Relaxed structures from a DFT study of CH2CHCHCH2 adsorbed on Si-terminated tetragonal MoSi2(112)

They can include metastable forms and reference structures, such as a clean host or a free molecule. Learned potentials proposed many of the starting structures, and made any amorphous part.

A slab (C4H6Mo24Si60), relaxed in rev-vdW-DF2 with the first 48 atoms held:
94
Lattice="12.8556 0 0 -3.222 9.6417 0 0 0 25" pbc="T T F"
Si 3.178 3.18 6
Si 9.606 3.18 6
Si -0.039 6.394 6
Si 6.389 6.394 6
Si 3.172 9.608 6
Si 9.6 9.608 6
Si 5.609 2.397 6.673
Si 12.036 2.397 6.673
Si 2.392 5.611 6.673
Si 8.82 5.611 6.673
Si -0.825 8.825 6.673
Si 5.603 8.825 6.673
Mo 1.581 1.583 7.321
Mo 8.009 1.583 7.321
Mo 4.793 4.797 7.321
Mo 11.22 4.797 7.321
Mo 1.576 8.011 7.321
Mo 8.004 8.011 7.321
Si 3.982 0.769 7.968
Si 10.41 0.769 7.968
Si 0.765 3.983 7.968
Si 7.193 3.983 7.968
Si 3.977 7.197 7.968
Si 10.404 7.197 7.968
Si 3.196 3.199 8.641
Si 9.624 3.199 8.641
Si -0.02 6.413 8.641
Si 6.407 6.413 8.641
Si 3.191 9.627 8.641
Si 9.619 9.627 8.641
Mo 5.597 2.385 9.289
Mo 12.024 2.385 9.289
Mo 2.38 5.599 9.289
Mo 8.808 5.599 9.289
Mo -0.836 8.813 9.289
Mo 5.591 8.813 9.289
Si 1.57 1.571 9.937
Si 7.997 1.571 9.937
Si 4.781 4.785 9.937
Si 11.209 4.785 9.937
Si 1.564 7.999 9.937
Si 7.992 7.999 9.937
Si 4 0.787 10.609
Si 10.428 0.787 10.609
Si 0.784 4.001 10.609
Si 7.212 4.001 10.609
Si 3.995 7.215 10.609
Si 10.423 7.215 10.609
Mo 9.608 9.617 11.241
Mo 3.196 3.195 11.254
Mo 9.62 3.191 11.268
Mo -0.029 6.415 11.263
Mo 6.401 6.405 11.261
Mo 3.192 9.617 11.255
Si 5.612 2.399 11.845
Si 2.394 5.618 11.843
Si 8.82 5.614 11.844
Si 5.594 8.838 11.847
Si 12.048 2.396 11.857
Si -0.824 8.835 11.859
Si 8.017 1.574 12.742
Si 4.794 4.785 12.726
Si 11.241 4.785 12.732
Si 8.01 7.995 12.717
Si 1.567 1.566 12.809
Si 1.568 8.014 12.753
Mo 4.013 0.796 13.144
Mo 0.799 4.02 13.15
Mo 10.455 0.799 13.166
Mo 7.238 4.02 13.176
Mo 4.012 7.233 13.176
Mo 10.436 7.235 13.165
Si 9.622 9.593 13.817
Si 3.2 3.151 13.858
Si 9.666 3.151 13.861
Si -0.028 6.401 13.859
Si 6.417 6.355 13.858
Si 3.199 9.587 13.855
Si 5.728 2.339 14.306
Si 9.015 5.544 14.308
Si 2.493 5.562 14.301
Si 5.834 8.722 14.311
Si -0.667 2.365 14.466
Si -0.7 8.79 14.478
C -0.477 2.131 16.408
C -0.941 9.043 16.41
H 1.72 2.069 16.522
C 0.982 0.096 16.606
C 0.82 1.442 16.585
H 3.135 0.008 16.747
H 11.521 1.526 16.74
H 9.723 9.102 16.667
H -0.514 3.127 16.873
H -0.903 8.055 16.894

A slab (C4H6Mo24Si60), relaxed in rev-vdW-DF2 with the first 48 atoms held:
94
Lattice="12.8556 0 0 -3.222 9.6417 0 0 0 25" pbc="T T F"
Si 3.178 3.18 6
Si 9.606 3.18 6
Si -0.039 6.394 6
Si 6.389 6.394 6
Si 3.172 9.608 6
Si 9.6 9.608 6
Si 5.609 2.397 6.673
Si 12.036 2.397 6.673
Si 2.392 5.611 6.673
Si 8.82 5.611 6.673
Si -0.825 8.825 6.673
Si 5.603 8.825 6.673
Mo 1.581 1.583 7.321
Mo 8.009 1.583 7.321
Mo 4.793 4.797 7.321
Mo 11.22 4.797 7.321
Mo 1.576 8.011 7.321
Mo 8.004 8.011 7.321
Si 3.982 0.769 7.968
Si 10.41 0.769 7.968
Si 0.765 3.983 7.968
Si 7.193 3.983 7.968
Si 3.977 7.197 7.968
Si 10.404 7.197 7.968
Si 3.196 3.199 8.641
Si 9.624 3.199 8.641
Si -0.02 6.413 8.641
Si 6.407 6.413 8.641
Si 3.191 9.627 8.641
Si 9.619 9.627 8.641
Mo 5.597 2.385 9.289
Mo 12.024 2.385 9.289
Mo 2.38 5.599 9.289
Mo 8.808 5.599 9.289
Mo -0.836 8.813 9.289
Mo 5.591 8.813 9.289
Si 1.57 1.571 9.937
Si 7.997 1.571 9.937
Si 4.781 4.785 9.937
Si 11.209 4.785 9.937
Si 1.564 7.999 9.937
Si 7.992 7.999 9.937
Si 4 0.787 10.609
Si 10.428 0.787 10.609
Si 0.784 4.001 10.609
Si 7.212 4.001 10.609
Si 3.995 7.215 10.609
Si 10.423 7.215 10.609
Mo 9.608 9.617 11.239
Mo 3.194 3.195 11.251
Mo 9.622 3.191 11.268
Mo -0.031 6.412 11.265
Mo 6.402 6.405 11.26
Mo 3.189 9.616 11.255
Si 5.613 2.403 11.843
Si 2.4 5.616 11.841
Si 8.822 5.614 11.843
Si 5.594 8.841 11.847
Si 12.04 2.401 11.859
Si -0.817 8.824 11.855
Si 4.789 4.79 12.742
Si 11.248 4.78 12.75
Si 8.003 7.986 12.697
Si 1.571 1.567 12.765
Si 8.011 1.575 12.75
Si 1.563 8.018 12.771
Mo 4.007 0.803 13.146
Mo 10.46 0.802 13.17
Mo 0.805 4.011 13.153
Mo 7.237 4.019 13.171
Mo -2.417 7.24 13.168
Mo 4.015 7.236 13.172
Si 9.572 9.553 13.817
Si 9.673 3.136 13.869
Si 3.193 3.177 13.855
Si -0.045 6.431 13.87
Si 6.421 6.351 13.862
Si 3.193 9.595 13.855
Si 5.691 2.376 14.304
Si 9.048 5.51 14.302
Si 2.416 5.646 14.297
Si 5.841 8.716 14.308
Si -0.524 2.262 14.475
Si -0.873 8.998 14.47
C -0.205 1.955 16.384
C -1.199 9.334 16.375
H 2.408 0.712 16.537
H 0.821 2.325 16.541
C 12.484 0.518 16.705
C -2.639 9.189 16.695
H 11.459 0.196 16.914
H 9.878 8.167 16.895
H -0.575 8.63 16.948
H 11.958 2.594 16.953

A slab (C4H6Mo24Si60), relaxed in rev-vdW-DF2 with the first 48 atoms held:
94
Lattice="12.8556 0 0 -3.222 9.6417 0 0 0 25" pbc="T T F"
Si 3.178 3.18 6
Si 9.606 3.18 6
Si -0.039 6.394 6
Si 6.389 6.394 6
Si 3.172 9.608 6
Si 9.6 9.608 6
Si 5.609 2.397 6.673
Si 12.036 2.397 6.673
Si 2.392 5.611 6.673
Si 8.82 5.611 6.673
Si -0.825 8.825 6.673
Si 5.603 8.825 6.673
Mo 1.581 1.583 7.321
Mo 8.009 1.583 7.321
Mo 4.793 4.797 7.321
Mo 11.22 4.797 7.321
Mo 1.576 8.011 7.321
Mo 8.004 8.011 7.321
Si 3.982 0.769 7.968
Si 10.41 0.769 7.968
Si 0.765 3.983 7.968
Si 7.193 3.983 7.968
Si 3.977 7.197 7.968
Si 10.404 7.197 7.968
Si 3.196 3.199 8.641
Si 9.624 3.199 8.641
Si -0.02 6.413 8.641
Si 6.407 6.413 8.641
Si 3.191 9.627 8.641
Si 9.619 9.627 8.641
Mo 5.597 2.385 9.289
Mo 12.024 2.385 9.289
Mo 2.38 5.599 9.289
Mo 8.808 5.599 9.289
Mo -0.836 8.813 9.289
Mo 5.591 8.813 9.289
Si 1.57 1.571 9.937
Si 7.997 1.571 9.937
Si 4.781 4.785 9.937
Si 11.209 4.785 9.937
Si 1.564 7.999 9.937
Si 7.992 7.999 9.937
Si 4 0.787 10.609
Si 10.428 0.787 10.609
Si 0.784 4.001 10.609
Si 7.212 4.001 10.609
Si 3.995 7.215 10.609
Si 10.423 7.215 10.609
Mo 3.194 9.636 11.233
Mo 3.187 3.182 11.268
Mo 9.63 3.204 11.294
Mo -0.002 6.42 11.319
Mo 6.401 6.403 11.276
Mo 9.611 9.634 11.26
Si 5.612 2.388 11.864
Si 12.022 2.392 11.902
Si 2.441 5.538 11.873
Si 8.813 5.598 11.878
Si 5.592 8.82 11.861
Si -0.889 8.884 11.857
Si 11.221 4.798 12.491
Si 1.674 8.116 12.483
Si 7.991 8.004 12.707
Si 1.586 1.558 12.776
Si 7.996 1.581 12.75
Si 4.761 4.795 12.788
Mo 10.431 0.779 13.136
Mo 10.419 7.197 13.107
Mo 4.025 0.783 13.156
Mo 0.734 4.009 13.184
Mo 7.249 4 13.171
Mo 3.987 7.248 13.165
Si 6.377 0.018 13.857
Si 3.069 3.188 13.921
Si 6.332 6.41 13.872
Si 9.613 9.486 13.882
Si 9.578 3.104 13.964
Si 1.641 6.248 14.071
Si -0.221 8.096 14.068
Si 5.491 2.619 14.319
Si 5.556 8.988 14.327
Si -0.509 2.127 14.43
Si 8.651 5.874 14.435
Si -0.976 5.593 14.604
C 10.429 3.505 15.784
C 11.576 2.541 16.12
C 10.738 4.971 16.096
C 9.419 5.768 16.194
H 9.517 3.216 16.35
H 9.599 6.804 16.525
H 11.191 1.611 16.566
H -0.558 3 16.814
H 8.743 5.281 16.919
H -1.557 5.04 17.047

A slab (C4H6Mo24Si60), relaxed in rev-vdW-DF2 with the first 48 atoms held:
94
Lattice="12.8556 0 0 -3.222 9.6417 0 0 0 25" pbc="T T F"
Si 3.178 3.18 6
Si 9.606 3.18 6
Si -0.039 6.394 6
Si 6.389 6.394 6
Si 3.172 9.608 6
Si 9.6 9.608 6
Si 5.609 2.397 6.673
Si 12.036 2.397 6.673
Si 2.392 5.611 6.673
Si 8.82 5.611 6.673
Si -0.825 8.825 6.673
Si 5.603 8.825 6.673
Mo 1.581 1.583 7.321
Mo 8.009 1.583 7.321
Mo 4.793 4.797 7.321
Mo 11.22 4.797 7.321
Mo 1.576 8.011 7.321
Mo 8.004 8.011 7.321
Si 3.982 0.769 7.968
Si 10.41 0.769 7.968
Si 0.765 3.983 7.968
Si 7.193 3.983 7.968
Si 3.977 7.197 7.968
Si 10.404 7.197 7.968
Si 3.196 3.199 8.641
Si 9.624 3.199 8.641
Si -0.02 6.413 8.641
Si 6.407 6.413 8.641
Si 3.191 9.627 8.641
Si 9.619 9.627 8.641
Mo 5.597 2.385 9.289
Mo 12.024 2.385 9.289
Mo 2.38 5.599 9.289
Mo 8.808 5.599 9.289
Mo -0.836 8.813 9.289
Mo 5.591 8.813 9.289
Si 1.57 1.571 9.937
Si 7.997 1.571 9.937
Si 4.781 4.785 9.937
Si 11.209 4.785 9.937
Si 1.564 7.999 9.937
Si 7.992 7.999 9.937
Si 4 0.787 10.609
Si 10.428 0.787 10.609
Si 0.784 4.001 10.609
Si 7.212 4.001 10.609
Si 3.995 7.215 10.609
Si 10.423 7.215 10.609
Mo 3.187 3.203 11.259
Mo 9.624 3.187 11.256
Mo -0.025 6.405 11.265
Mo 6.397 6.408 11.259
Mo 3.198 9.617 11.255
Mo 9.61 9.618 11.267
Si 12.035 2.405 11.846
Si 2.391 5.62 11.845
Si 8.822 5.614 11.848
Si 5.596 8.834 11.846
Si 5.619 2.398 11.87
Si -0.823 8.828 11.861
Si 8.011 1.588 12.748
Si 4.812 4.787 12.721
Si 11.228 4.782 12.729
Si 8.008 7.996 12.723
Si 1.6 1.563 12.751
Si 1.566 8.013 12.769
Mo 4.01 0.792 13.104
Mo 10.45 0.801 13.17
Mo 0.809 4.022 13.178
Mo 7.231 4.013 13.156
Mo 4.011 7.233 13.176
Mo 10.437 7.226 13.166
Si 3.243 3.127 13.841
Si 3.168 9.622 13.834
Si 9.636 3.152 13.855
Si -0.029 6.387 13.852
Si 6.425 6.352 13.861
Si 9.652 9.557 13.863
Si -0.607 2.293 14.311
Si 2.559 5.539 14.311
Si 8.984 5.535 14.311
Si 5.792 8.733 14.31
Si 5.729 2.365 14.494
Si -0.625 8.741 14.477
C 5.495 2.133 16.427
C -0.447 8.995 16.4
C 4.078 0.049 16.59
C 4.223 1.392 16.616
H 3.31 2.002 16.634
H 1.755 9.06 16.568
H -1.299 9.626 16.705
H 6.38 1.573 16.768
H 5.497 3.126 16.901
H -0.518 8.025 16.914

A slab (C4H6Mo24Si60), relaxed in rev-vdW-DF2 with the first 48 atoms held:
94
Lattice="12.8556 0 0 -3.222 9.6417 0 0 0 25" pbc="T T F"
Si 3.178 3.18 6
Si 9.606 3.18 6
Si -0.039 6.394 6
Si 6.389 6.394 6
Si 3.172 9.608 6
Si 9.6 9.608 6
Si 5.609 2.397 6.673
Si 12.036 2.397 6.673
Si 2.392 5.611 6.673
Si 8.82 5.611 6.673
Si -0.825 8.825 6.673
Si 5.603 8.825 6.673
Mo 1.581 1.583 7.321
Mo 8.009 1.583 7.321
Mo 4.793 4.797 7.321
Mo 11.22 4.797 7.321
Mo 1.576 8.011 7.321
Mo 8.004 8.011 7.321
Si 3.982 0.769 7.968
Si 10.41 0.769 7.968
Si 0.765 3.983 7.968
Si 7.193 3.983 7.968
Si 3.977 7.197 7.968
Si 10.404 7.197 7.968
Si 3.196 3.199 8.641
Si 9.624 3.199 8.641
Si -0.02 6.413 8.641
Si 6.407 6.413 8.641
Si 3.191 9.627 8.641
Si 9.619 9.627 8.641
Mo 5.597 2.385 9.289
Mo 12.024 2.385 9.289
Mo 2.38 5.599 9.289
Mo 8.808 5.599 9.289
Mo -0.836 8.813 9.289
Mo 5.591 8.813 9.289
Si 1.57 1.571 9.937
Si 7.997 1.571 9.937
Si 4.781 4.785 9.937
Si 11.209 4.785 9.937
Si 1.564 7.999 9.937
Si 7.992 7.999 9.937
Si 4 0.787 10.609
Si 10.428 0.787 10.609
Si 0.784 4.001 10.609
Si 7.212 4.001 10.609
Si 3.995 7.215 10.609
Si 10.423 7.215 10.609
Mo 9.61 9.619 11.239
Mo 3.195 3.197 11.25
Mo 9.621 3.191 11.27
Mo -0.032 6.413 11.267
Mo 6.402 6.405 11.259
Mo 3.189 9.615 11.254
Si 5.615 2.401 11.844
Si 2.399 5.617 11.842
Si 8.822 5.614 11.844
Si 5.592 8.842 11.847
Si 12.037 2.405 11.862
Si -0.812 8.822 11.857
Si 4.789 4.79 12.734
Si 7.998 7.982 12.701
Si 1.579 1.575 12.754
Si 8.01 1.575 12.756
Si 11.248 4.781 12.757
Si 1.563 8.018 12.777
Mo 4.008 0.803 13.141
Mo 10.458 0.8 13.171
Mo 0.805 4.009 13.152
Mo 7.235 4.019 13.171
Mo -2.42 7.241 13.171
Mo 4.014 7.234 13.173
Si 9.587 9.572 13.776
Si 9.671 3.135 13.872
Si 3.186 3.172 13.863
Si 6.418 6.35 13.86
Si -0.046 6.432 13.873
Si 3.191 9.6 13.854
Si 5.667 2.396 14.306
Si 9.044 5.512 14.303
Si 2.422 5.637 14.298
Si 5.839 8.717 14.309
Si -0.519 2.258 14.498
Si -0.877 9.016 14.487
C -0.22 1.975 16.404
C -1.166 9.328 16.394
H 12.229 0.976 16.63
H -2.164 8.919 16.621
C 2.19 1.141 16.692
C 1.236 2.101 16.697
H 3.212 1.474 16.9
H 1.577 3.119 16.912
H -0.414 8.741 16.946
H -0.803 2.724 16.963
